Relaxed point defects in MgGa2TeSe3 (P1)

Each is one defect in a periodic cell, named by the atoms that it adds and removes. Nearby atoms may have rearranged, and its site needn't be the most stable one. Unless it was free, the lattice is the bulk crystal's, which may come from another functional.

Ga in place of one Se atom (Ga15Mg7Se20Te7, charge +4, atomic moments summing to 0.6 μB), loosely relaxed in r2SCAN+rVV10:
49
Lattice="-8.8215 -2.9946 -5.4063 -8.94 -2.9652 5.5723 -5.7902 11.5298 0.0928" pbc="T T T"
Se -10.405 1.305 -3.878
Te -7.098 -1.644 -3.821
Se -16.159 7.136 -3.83
Te -12.891 4.19 -3.74
Ga -8.854 -0.14 -2.676
Ga -14.723 -0.128 -2.463
Ga -14.59 5.811 -2.53
Ga -8.818 5.842 -2.454
Se -13.227 1.424 -1.384
Se -10.138 4.144 -1.358
Se -15.966 4.153 -1.368
Se -10.105 9.946 -1.368
Se -13.32 -4.368 -1.34
Se -16.102 -1.731 -1.298
Se -10.188 -1.619 -1.334
Se -7.41 1.39 -1.298
Se -13.188 7.318 -1.308
Se -7.281 7.309 -1.338
Mg -17.806 -0.417 0.048
Mg -5.934 -0.316 0.045
Mg -11.781 -0.141 0.006
Ga -14.49 2.877 0.047
Mg -11.746 5.699 0.018
Ga -14.759 -3.103 0.118
Ga -8.768 -2.938 0.131
Ga -8.745 2.898 0.141
Mg -17.647 5.518 0.101
Ga -8.668 8.721 0.117
Ga -20.542 2.813 0.245
Ga -2.59 2.492 0.341
Mg -6.456 6.216 0.777
Se -13.295 -1.631 1.548
Se -7.531 -1.496 1.622
Te -16.124 1.386 1.568
Se -13.355 4.346 1.625
Te -4.299 1.236 1.664
Te -10.134 1.294 1.718
Se -19.186 4.203 1.699
Se -7.518 4.173 1.735
Te -15.954 7.015 1.734
Te -10.035 7.141 1.67
Ga -11.487 3.288 2.555
Ga -11.757 8.646 2.948
Ga -11.812 -3.036 2.966
Ga -14.602 -0.14 3.125
Se -10.383 -1.424 4.096
Se -13.107 7.019 4.123
Se -10.292 4.419 4.223
Mg -14.684 8.42 5.571

Ga in place of one Se atom (Ga15Mg7Se20Te7, charge -2, atomic moments summing to 0.5 μB), loosely relaxed in r2SCAN+rVV10:
49
Lattice="-8.8215 -2.9946 -5.4063 -8.94 -2.9652 5.5723 -5.7902 11.5298 0.0928" pbc="T T T"
Mg -14.35 8.449 -5.125
Te -13.066 4.017 -3.867
Se -16.143 7.025 -3.853
Se -10.31 1.339 -3.799
Ga -14.857 -0.117 -2.581
Ga -8.713 -0.038 -2.612
Ga -14.73 5.585 -2.563
Ga -8.837 5.719 -2.629
Se -7.384 7.262 -1.456
Se -16.201 -1.685 -1.404
Se -10.187 -1.577 -1.397
Se -10.171 4.106 -1.433
Se -19.232 6.894 -1.365
Se -13.293 7.177 -1.421
Se -13.361 1.329 -1.298
Se -7.359 1.476 -1.262
Se -16.137 4.081 -1.3
Se -10.044 10.061 -1.293
Mg -5.961 5.544 -0.173
Ga -14.162 -2.545 -0.069
Mg -11.806 5.551 -0.095
Mg -12.069 -0.456 0.132
Mg -17.807 -0.368 0.055
Mg -5.913 -0.159 0.114
Ga -14.674 2.778 0.114
Ga -8.793 2.825 0.127
Mg -17.767 5.524 0.12
Ga -14.632 8.558 0.101
Ga -8.688 8.64 0.094
Ga -20.579 2.627 0.171
Ga -2.822 2.843 0.192
Se -7.499 -1.644 1.51
Se -13.395 4.307 1.468
Se -7.469 4.317 1.5
Te -10.101 6.981 1.538
Te -15.815 -4.232 1.632
Te -10.273 1.308 1.552
Se -19.302 4.1 1.644
Te -16.088 1.235 1.67
Te -16.186 7.211 1.697
Te -4.233 1.285 1.787
Se -13.281 -0.925 2.41
Ga -12.052 2.79 2.853
Ga -11.828 8.425 2.884
Ga -11.794 -2.679 3.17
Ga -13.115 0.949 4.074
Se -10.457 4.254 4.087
Se -13.243 6.918 4.181
Se -10.175 -1.486 4.441

Ga in place of one Te atom (Ga15Mg7Se21Te6, charge +1), relaxed in r2SCAN+rVV10:
49
Lattice="-8.8215 -2.9946 -5.4063 -8.94 -2.9652 5.5723 -5.7902 11.5298 0.0928" pbc="T T T"
Se -10.133 1.166 -3.864
Te -13.042 4.178 -3.765
Ga -6.622 -1.224 -3.432
Ga -14.795 5.741 -2.625
Ga -8.818 5.697 -2.612
Ga -14.749 -0.157 -2.49
Ga -8.694 -0.247 -2.42
Se -4.568 -1.425 -1.569
Se -10.188 4.147 -1.369
Se -18.927 7.098 -1.357
Se -7.389 7.223 -1.385
Se -13.346 7.309 -1.416
Se -16.042 -1.835 -1.279
Se -10.264 -1.672 -1.267
Se -13.318 1.435 -1.343
Se -7.422 1.527 -1.293
Se -16.086 4.157 -1.309
Mg -11.91 5.58 -0.087
Ga -8.855 8.517 0.016
Ga -14.527 -3.208 0.106
Mg -17.662 -0.375 0.111
Mg -11.825 -0.102 0.061
Mg -5.99 -0.02 0.131
Ga -14.653 2.813 0.139
Ga -2.81 2.927 0.11
Mg -5.912 5.609 0.063
Ga -8.812 -2.95 0.159
Ga -8.781 2.901 0.167
Mg -17.669 5.479 0.195
Ga -20.489 2.681 0.286
Se -7.505 10.056 1.359
Se -13.454 -1.481 1.518
Se -7.475 -1.533 1.607
Se -13.36 4.262 1.599
Se -7.437 4.268 1.648
Te -10.161 6.991 1.579
Te -16.033 1.254 1.699
Te -10.141 1.337 1.724
Te -4.17 1.369 1.672
Se -19.268 4.186 1.735
Te -16.041 7.08 1.878
Ga -12 -2.783 2.844
Ga -11.851 2.884 2.942
Ga -11.67 8.642 2.908
Se -10.473 -1.418 4.115
Se -13.175 1.285 4.216
Se -10.34 4.307 4.211
Se -12.957 7.069 4.21
Mg -15.225 7.879 4.843

Ga in place of one Te atom (Ga15Mg7Se21Te6, charge +3), relaxed in r2SCAN+rVV10:
49
Lattice="-8.8215 -2.9946 -5.4063 -8.94 -2.9652 5.5723 -5.7902 11.5298 0.0928" pbc="T T T"
Se -10.382 1.332 -3.991
Se -16.301 7.089 -3.839
Te -12.99 4.142 -3.747
Ga -12.041 9.059 -3.234
Ga -14.71 5.713 -2.611
Ga -14.77 -0.107 -2.544
Ga -8.772 5.732 -2.51
Ga -9.272 0.238 -2.241
Se -10.312 -1.677 -1.365
Se -7.449 1.462 -1.417
Se -10.176 4.155 -1.356
Se -13.25 7.29 -1.354
Se -13.335 -4.477 -1.323
Se -16.159 -1.769 -1.327
Se -13.313 1.373 -1.306
Se -16.019 4.128 -1.342
Se -7.354 7.289 -1.342
Se -10.206 9.97 -1.341
Ga -14.447 -2.827 -0.098
Ga -2.946 2.879 0.02
Mg -11.802 5.58 0.048
Mg -5.884 5.641 0.035
Ga -8.798 -2.889 0.123
Mg -17.7 -0.237 0.12
Mg -6.015 -0.114 0.051
Ga -14.626 2.817 0.148
Mg -17.595 5.474 0.131
Ga -8.771 8.549 0.143
Mg -11.908 -0.181 0.159
Ga -20.553 2.655 0.223
Ga -8.773 2.893 0.152
Se -7.539 -1.475 1.604
Te -4.261 1.336 1.62
Se -19.208 4.141 1.649
Se -13.354 4.257 1.615
Se -7.449 4.288 1.597
Se -13.522 -1.592 1.681
Te -16.048 1.3 1.714
Te -10.137 1.307 1.693
Te -10.111 7.031 1.718
Te -15.971 7.045 1.757
Ga -11.921 -2.966 2.865
Ga -11.857 2.858 2.917
Ga -11.815 8.606 2.889
Se -10.502 -1.433 4.096
Se -13.244 1.259 4.126
Se -10.372 4.336 4.141
Se -13.102 7.052 4.221
Mg -15.086 8.155 5.274

Ga in place of one Te atom (Ga15Mg7Se21Te6, charge -3), loosely relaxed in r2SCAN+rVV10:
49
Lattice="-8.8215 -2.9946 -5.4063 -8.94 -2.9652 5.5723 -5.7902 11.5298 0.0928" pbc="T T T"
Mg -14.451 8.357 -5.126
Ga -7.005 -1.62 -3.888
Se -10.35 1.234 -3.905
Te -12.951 4.142 -3.798
Se -16.036 7.039 -3.661
Ga -8.599 -0.18 -2.738
Ga -14.767 -0.12 -2.563
Ga -8.77 5.702 -2.576
Ga -14.575 5.708 -2.431
Se -5.104 -1.546 -2.107
Se -13.322 -4.354 -1.354
Se -10.164 -1.615 -1.351
Se -13.283 1.405 -1.355
Se -7.389 7.204 -1.383
Se -16.096 -1.668 -1.318
Se -7.467 1.559 -1.306
Se -10.207 4.185 -1.292
Se -15.984 4.096 -1.242
Se -13.17 7.177 -1.12
Ga -8.795 9.151 -0.156
Mg -6.052 -0.191 -0.128
Mg -11.731 -0.17 -0.02
Mg -5.913 5.699 0.004
Mg -17.776 -0.369 0.11
Ga -2.831 2.814 0.058
Mg -17.685 5.54 0.062
Ga -8.853 -2.946 0.151
Ga -20.55 2.721 0.169
Ga -14.643 2.708 0.189
Ga -8.745 2.911 0.173
Ga -14.752 -3.033 0.287
Mg -11.692 5.622 0.274
Se -13.303 -1.402 1.493
Se -7.49 -1.521 1.579
Te -4.305 1.282 1.56
Se -19.189 4.101 1.611
Se -7.418 4.358 1.612
Te -9.973 7.236 1.632
Te -16.064 1.146 1.712
Te -10.116 1.289 1.705
Se -13.329 4.149 1.652
Te -16.097 7.039 1.791
Ga -12.164 -3.008 2.872
Ga -11.693 8.629 2.934
Ga -11.844 2.769 2.961
Se -10.378 4.29 4.138
Se -13.126 7.028 4.118
Se -10.544 -1.703 4.242
Se -13.21 1.231 4.223

Ga in place of one Te atom (Ga15Mg7Se21Te6, charge +2, atomic moments summing to 0.6 μB), relaxed in r2SCAN+rVV10:
49
Lattice="-8.8215 -2.9946 -5.4063 -8.94 -2.9652 5.5723 -5.7902 11.5298 0.0928" pbc="T T T"
Se -10.394 1.361 -3.977
Se -16.295 7.076 -3.854
Te -12.99 4.165 -3.768
Ga -12.01 9.104 -3.294
Ga -14.725 5.699 -2.597
Ga -14.803 -0.174 -2.475
Ga -8.754 5.735 -2.549
Ga -9.262 0.263 -2.244
Se -10.268 -1.678 -1.397
Se -7.429 1.474 -1.427
Se -10.161 4.171 -1.37
Se -7.343 7.284 -1.358
Se -10.188 9.992 -1.38
Se -13.337 -4.359 -1.322
Se -13.327 1.38 -1.331
Se -16.041 4.113 -1.342
Se -13.269 7.258 -1.345
Se -16.151 -1.78 -1.248
Mg -5.996 -0.114 0.039
Ga -2.946 2.884 0.037
Mg -11.809 5.576 0.04
Mg -5.891 5.632 0.042
Ga -8.782 -2.897 0.132
Mg -17.703 -0.255 0.084
Mg -11.95 -0.241 0.099
Ga -14.63 2.808 0.143
Ga -8.772 2.888 0.147
Mg -17.613 5.561 0.054
Ga -8.772 8.559 0.107
Ga -20.548 2.678 0.203
Ga -14.806 -3.198 0.299
Se -13.476 -1.593 1.649
Se -7.505 -1.481 1.593
Te -10.166 1.288 1.642
Te -4.258 1.332 1.625
Se -19.172 4.164 1.606
Se -13.35 4.245 1.611
Se -7.435 4.256 1.596
Te -16.041 1.275 1.698
Te -10.116 7.047 1.684
Te -15.97 7.057 1.759
Ga -11.902 -2.897 2.849
Ga -11.853 2.839 2.906
Ga -11.724 8.673 2.932
Se -10.464 -1.407 4.13
Se -13.243 1.265 4.139
Se -10.378 4.339 4.121
Se -13.078 7.107 4.221
Mg -15.033 8.212 5.332

Ga in place of one Te atom (Ga15Mg7Se21Te6, charge -2, atomic moments summing to 0.4 μB), loosely relaxed in r2SCAN+rVV10:
49
Lattice="-8.8215 -2.9946 -5.4063 -8.94 -2.9652 5.5723 -5.7902 11.5298 0.0928" pbc="T T T"
Mg -14.538 8.384 -5.283
Ga -7.085 -1.866 -3.851
Se -10.315 1.269 -3.855
Se -16.243 7.04 -3.881
Te -13.035 4.184 -3.798
Ga -8.602 -0.286 -2.739
Ga -8.837 5.708 -2.615
Ga -14.794 -0.114 -2.509
Ga -14.758 5.699 -2.531
Se -13.316 -4.373 -1.373
Se -7.394 7.229 -1.393
Se -10.217 9.963 -1.418
Se -10.248 -1.617 -1.33
Se -13.304 1.42 -1.322
Se -7.446 1.505 -1.346
Se -16.091 4.115 -1.252
Se -10.201 4.168 -1.327
Se -13.315 7.213 -1.294
Se -16.066 -1.695 -1.245
Mg -6 -0.114 -0.034
Mg -5.908 5.644 0.008
Ga -8.88 -2.922 0.113
Mg -17.759 -0.375 0.127
Mg -11.821 -0.198 0.061
Ga -8.724 2.876 0.134
Ga -2.812 2.898 0.094
Mg -17.724 5.571 0.136
Mg -11.85 5.589 0.064
Ga -8.769 8.64 0.06
Ga -20.572 2.752 0.197
Ga -14.666 2.753 0.169
Ga -14.795 -3.206 0.387
Se -7.483 -1.531 1.549
Se -13.348 -1.52 1.594
Te -4.277 1.363 1.6
Se -13.352 4.188 1.631
Se -7.438 4.34 1.599
Te -10.123 7.074 1.642
Te -16.065 1.207 1.722
Te -10.129 1.315 1.693
Se -19.273 4.171 1.681
Te -16.019 7.038 1.787
Ga -11.926 -2.899 2.914
Ga -11.832 2.822 2.949
Ga -11.738 8.653 2.962
Se -13.139 6.999 4.086
Se -10.427 -1.517 4.223
Se -13.194 1.256 4.199
Se -10.378 4.318 4.188

Ga in place of one Te atom (Ga15Mg7Se21Te6, charge -4, atomic moments summing to 0.6 μB), loosely relaxed in r2SCAN+rVV10:
49
Lattice="-8.8215 -2.9946 -5.4063 -8.94 -2.9652 5.5723 -5.7902 11.5298 0.0928" pbc="T T T"
Mg -14.484 8.412 -5.165
Ga -7.08 -1.655 -3.883
Se -10.372 1.351 -3.819
Te -12.989 4.158 -3.823
Se -16.092 7.028 -3.762
Ga -8.644 -0.158 -2.761
Ga -14.74 -0.136 -2.585
Ga -8.764 5.698 -2.601
Ga -14.663 5.694 -2.474
Se -5.355 -1.703 -2.08
Se -7.397 7.21 -1.399
Se -13.313 -4.363 -1.33
Se -16.051 -1.669 -1.308
Se -10.187 -1.596 -1.338
Se -13.27 1.385 -1.342
Se -7.459 1.56 -1.329
Se -16.042 4.066 -1.26
Se -10.207 4.2 -1.305
Se -13.239 7.151 -1.191
Ga -8.841 9.192 -0.277
Mg -6.069 -0.222 -0.158
Mg -5.904 5.685 -0.04
Ga -8.874 -2.962 0.145
Mg -17.757 -0.392 0.111
Mg -11.804 -0.255 0.056
Ga -8.744 2.904 0.14
Ga -2.697 2.864 0.075
Mg -17.648 5.582 0.115
Ga -20.546 2.718 0.151
Ga -14.646 2.713 0.169
Mg -11.736 5.644 0.217
Ga -14.723 -3.045 0.379
Te -4.269 1.292 1.482
Se -13.257 -1.516 1.623
Se -7.488 -1.539 1.578
Se -19.185 4.09 1.597
Se -13.318 4.15 1.634
Se -7.4 4.346 1.579
Te -10.009 7.27 1.555
Te -16.036 1.139 1.714
Te -10.118 1.301 1.67
Te -16.054 7.054 1.806
Ga -11.828 2.77 2.947
Ga -11.687 8.637 2.946
Ga -12.119 -3.122 3.295
Se -10.352 4.288 4.131
Se -13.123 7.024 4.113
Se -13.159 1.23 4.23
Se -10.21 -1.401 4.269

Ga in place of one Mg atom (Ga29Mg13Se42Te14, charge +1), relaxed in r2SCAN+rVV10:
98
Lattice="-8.9958 -8.758 5.5562 -5.9645 5.7664 11.0553 -11.6853 -0.1407 -10.8572" pbc="T T T"
Se -13.167 -1.554 -9.451
Se -10.293 -1.457 -6.806
Se -13.117 1.179 -6.803
Ga -17.634 -5.95 -5.363
Mg -14.776 -3.162 -5.371
Ga -11.674 -0.105 -5.328
Se -16.352 -4.556 -3.857
Se -10.362 1.321 -3.88
Te -19.063 -7.539 -3.781
Te -13.068 -1.647 -3.761
Te -7.145 -1.587 -3.834
Se -16.263 1.275 -3.838
Ga -8.857 -0.065 -2.579
Ga -14.824 -5.918 -2.546
Ga -14.775 -0.111 -2.525
Ga -20.752 -5.982 -2.447
Se -4.312 -1.58 -1.451
Se -10.242 -1.641 -1.352
Se -7.407 1.454 -1.365
Se -16.204 -7.488 -1.307
Se -13.373 -4.399 -1.331
Se -16.141 -1.705 -1.303
Se -13.363 1.438 -1.288
Se -19.282 -4.485 -1.242
Se -16.185 4.171 -1.228
Mg -11.891 -6.009 0.027
Mg -5.939 -0.163 -0.012
Ga -8.81 -2.959 0.091
Mg -17.754 -0.289 0.125
Mg -11.859 -0.195 0.063
Mg -17.792 -6.068 0.155
Ga -20.636 -3.066 0.22
Ga -14.709 -3.011 0.153
Ga -14.691 2.8 0.22
Ga -17.647 5.566 0.19
Se -7.484 -1.528 1.535
Se -13.403 -7.389 1.599
Se -13.389 -1.589 1.608
Te -4.222 1.32 1.615
Se -13.347 4.23 1.628
Te -16.078 -4.553 1.74
Te -10.201 -4.507 1.657
Se -19.297 -1.656 1.666
Te -10.146 1.299 1.674
Te -22.047 -4.604 1.799
Te -16.054 1.226 1.757
Ga -5.978 -2.893 2.841
Ga -11.884 -2.967 2.915
Ga -11.837 2.835 2.931
Ga -5.93 2.869 2.853
Ga -23.743 -3.039 3.015
Ga -17.793 -3.028 2.984
Ga -17.687 2.795 3.028
Se -13.224 -4.599 4.142
Se -7.366 -4.497 4.051
Se -10.443 -1.457 4.147
Se -4.532 -1.401 4.098
Se -7.305 1.282 4.078
Se -10.391 -7.332 4.171
Se -19.173 -4.614 4.199
Se -22.257 -1.575 4.246
Se -16.343 -1.511 4.203
Se -19.11 1.228 4.216
Se -13.211 1.25 4.157
Se -10.388 4.351 4.153
Mg -8.963 -3.064 5.503
Mg -8.925 2.708 5.498
Mg -3.039 2.77 5.467
Ga -11.815 -5.887 5.632
Mg -20.78 -3.192 5.624
Mg -14.861 -3.147 5.554
Ga -11.794 -0.069 5.616
Ga -5.893 -0.009 5.561
Mg -14.801 2.667 5.608
Ga -17.748 -5.918 5.664
Ga -17.681 -0.109 5.669
Se -16.414 -4.497 7.104
Se -10.497 -4.451 7.056
Te -7.271 -1.567 7.131
Se -16.368 1.308 7.132
Se -10.466 1.358 7.063
Te -7.182 4.202 7.091
Te -19.091 -1.655 7.222
Te -13.18 -1.617 7.175
Ga -14.872 -0.082 8.434
Ga -8.974 -0.03 8.369
Ga -8.869 5.711 8.356
Se -13.472 -4.372 9.63
Se -16.26 -1.671 9.641
Se -10.353 -1.614 9.602
Se -7.501 1.48 9.589
Se -13.425 1.433 9.667
Mg -11.935 -0.16 11.031
Ga -8.843 2.879 11.029
Ga -14.823 -2.971 11.084
Ga -20.726 -3.039 11.199
Se -13.523 -1.527 12.547
Te -10.217 1.364 12.641

One Mg vacancy (Ga28Mg13Se42Te14, charge -2), relaxed in r2SCAN+rVV10:
97
Lattice="-8.9958 -8.758 5.5562 -5.9645 5.7664 11.0553 -11.6853 -0.1407 -10.8572" pbc="T T T"
Se -13.17 -1.522 -9.482
Se -10.35 -1.492 -6.852
Se -13.08 1.241 -6.828
Mg -14.762 -3.169 -5.429
Ga -11.677 -0.093 -5.392
Ga -17.666 -6.011 -5.248
Te -19.189 -7.587 -3.946
Se -16.302 -4.516 -3.869
Te -7.163 -1.59 -3.877
Se -10.343 1.329 -3.925
Te -13.064 -1.646 -3.815
Se -16.246 1.285 -3.843
Ga -20.658 -5.997 -2.586
Ga -14.827 -5.906 -2.566
Ga -8.853 -0.057 -2.617
Ga -14.745 -0.107 -2.547
Se -16.205 -7.508 -1.362
Se -10.226 -1.641 -1.372
Se -4.305 -1.575 -1.426
Se -7.402 1.445 -1.371
Se -19.265 -4.446 -1.294
Se -13.367 -4.41 -1.32
Se -16.133 -1.69 -1.319
Se -13.305 1.396 -1.315
Se -16.132 4.218 -1.175
Mg -11.842 -0.206 0.043
Mg -5.908 -0.168 0.003
Ga -14.763 -8.783 0.124
Mg -17.816 -6.071 0.053
Mg -11.897 -6.016 0.068
Ga -14.714 -3.005 0.136
Ga -8.814 -2.951 0.109
Mg -17.723 -0.238 0.124
Ga -14.713 2.836 0.093
Ga -20.603 -3.081 0.197
Se -7.478 -1.52 1.542
Se -13.442 -7.381 1.584
Se -19.279 -1.633 1.64
Se -13.376 -1.589 1.582
Te -4.231 1.377 1.595
Se -13.323 4.196 1.593
Te -16.114 -4.559 1.69
Te -10.184 -4.517 1.682
Te -16.038 1.275 1.721
Te -10.135 1.293 1.66
Te -21.989 -4.6 1.784
Ga -11.894 -2.974 2.912
Ga -5.983 -2.911 2.869
Ga -17.804 2.826 2.898
Ga -11.838 2.833 2.902
Ga -11.901 -8.678 2.995
Ga -17.796 -3.015 2.954
Ga -23.724 -3.127 3.114
Se -13.279 -4.531 4.139
Se -7.336 -4.476 4.112
Se -10.444 -1.459 4.146
Se -4.533 -1.381 4.086
Se -13.207 1.244 4.148
Se -7.314 1.316 4.11
Se -10.43 -7.31 4.243
Se -19.169 -4.598 4.198
Se -16.351 -1.513 4.203
Se -19.11 1.191 4.2
Se -10.392 4.331 4.157
Se -22.254 -1.555 4.274
Ga -11.791 -5.885 5.536
Mg -8.982 -3.095 5.522
Mg -2.995 2.792 5.471
Ga -17.743 -5.914 5.65
Mg -20.795 -3.165 5.628
Mg -14.875 -3.12 5.571
Ga -11.786 -0.061 5.615
Ga -5.88 0 5.56
Mg -14.841 2.678 5.556
Mg -8.898 2.762 5.557
Ga -17.709 -0.11 5.665
Se -10.541 -4.438 7.049
Se -16.422 -4.493 7.109
Te -7.278 -1.552 7.113
Se -16.364 1.301 7.118
Se -10.456 1.357 7.064
Te -19.076 -1.668 7.247
Te -13.179 -1.606 7.186
Te -7.222 4.265 7.18
Ga -14.916 -5.879 8.421
Ga -14.876 -0.075 8.45
Ga -8.955 -0.012 8.399
Se -10.34 -1.596 9.613
Se -7.533 1.493 9.634
Se -13.486 -4.36 9.667
Se -16.245 -1.658 9.683
Se -13.428 1.428 9.687
Mg -11.948 -0.189 11.068
Ga -8.812 2.959 11.147
Ga -14.825 -2.978 11.163
Se -13.48 -1.568 12.59
Te -10.249 1.349 12.644

Mg in place of one Ga atom (Ga27Mg15Se42Te14, charge -1), relaxed in r2SCAN+rVV10:
98
Lattice="-8.9958 -8.758 5.5562 -5.9645 5.7664 11.0553 -11.6853 -0.1407 -10.8572" pbc="T T T"
Se -13.257 -1.607 -9.372
Se -10.319 -1.48 -6.838
Se -13.086 1.219 -6.824
Mg -14.795 -3.172 -5.448
Ga -11.675 -0.106 -5.36
Ga -17.629 -5.883 -5.348
Se -16.381 -4.438 -3.948
Se -16.242 1.262 -3.851
Se -10.38 1.311 -3.876
Te -19.005 -7.467 -3.785
Te -13.082 -1.663 -3.826
Te -7.163 -1.631 -3.788
Ga -8.87 -0.076 -2.585
Ga -20.696 -5.963 -2.499
Mg -14.862 -5.87 -2.505
Ga -14.748 -0.124 -2.535
Se -10.256 -1.65 -1.358
Se -4.32 -1.59 -1.424
Se -7.416 1.45 -1.371
Se -16.287 -7.594 -1.272
Se -13.268 -4.301 -1.278
Se -16.098 -1.698 -1.279
Se -13.296 1.394 -1.312
Se -16.069 4.097 -1.298
Se -19.248 -4.473 -1.242
Mg -5.937 -0.154 -0.013
Mg -17.792 -6.121 0.136
Mg -11.921 -5.974 0.056
Ga -8.831 -2.957 0.099
Mg -17.727 -0.278 0.123
Mg -11.847 -0.217 0.083
Ga -14.843 -8.811 0.164
Ga -20.603 -3.072 0.204
Ga -14.627 -2.999 0.17
Ga -14.638 2.789 0.159
Se -7.494 -1.515 1.521
Se -13.453 -7.39 1.586
Te -4.225 1.342 1.606
Se -13.31 4.219 1.591
Te -16.082 -4.548 1.692
Te -10.197 -4.496 1.687
Se -19.28 -1.65 1.655
Se -13.392 -1.533 1.666
Te -16.031 1.248 1.726
Te -10.142 1.312 1.675
Te -22 -4.611 1.775
Ga -6.007 -2.895 2.841
Ga -11.956 -8.759 2.889
Ga -11.889 -2.947 2.921
Ga -11.837 2.845 2.936
Ga -5.932 2.867 2.856
Ga -23.689 -3.07 3.037
Ga -17.768 -3.032 2.965
Ga -17.731 2.766 2.997
Se -7.4 -4.487 4.028
Se -4.554 -1.37 4.047
Se -10.502 -7.251 4.126
Se -13.262 -4.54 4.149
Se -7.317 1.3 4.102
Se -19.164 -4.615 4.175
Se -16.315 -1.505 4.164
Se -10.441 -1.442 4.166
Se -19.096 1.184 4.213
Se -13.215 1.259 4.167
Se -10.415 4.349 4.19
Se -22.254 -1.565 4.263
Mg -8.961 -3.067 5.512
Mg -8.932 2.734 5.525
Mg -3.015 2.776 5.465
Ga -11.839 -5.853 5.6
Mg -20.729 -3.146 5.631
Mg -14.889 -3.119 5.568
Ga -11.8 -0.058 5.627
Ga -5.888 -0.015 5.556
Mg -14.824 2.678 5.608
Ga -17.75 -5.908 5.655
Ga -17.695 -0.178 5.674
Se -16.42 -4.5 7.118
Se -10.511 -4.433 7.052
Te -7.27 -1.556 7.141
Se -16.372 1.283 7.111
Se -10.472 1.367 7.077
Te -7.221 4.233 7.138
Te -19.023 -1.712 7.224
Te -13.189 -1.611 7.188
Ga -14.896 -0.084 8.444
Ga -8.972 -0.018 8.377
Se -10.344 -1.609 9.609
Se -7.519 1.484 9.619
Se -13.488 -4.374 9.654
Se -16.268 -1.662 9.686
Se -13.446 1.409 9.695
Mg -11.954 -0.191 11.048
Mg -5.992 5.666 10.994
Ga -14.833 -2.974 11.124
Ga -8.859 2.877 11.093
Se -13.507 -1.557 12.577
Te -10.261 1.336 12.653
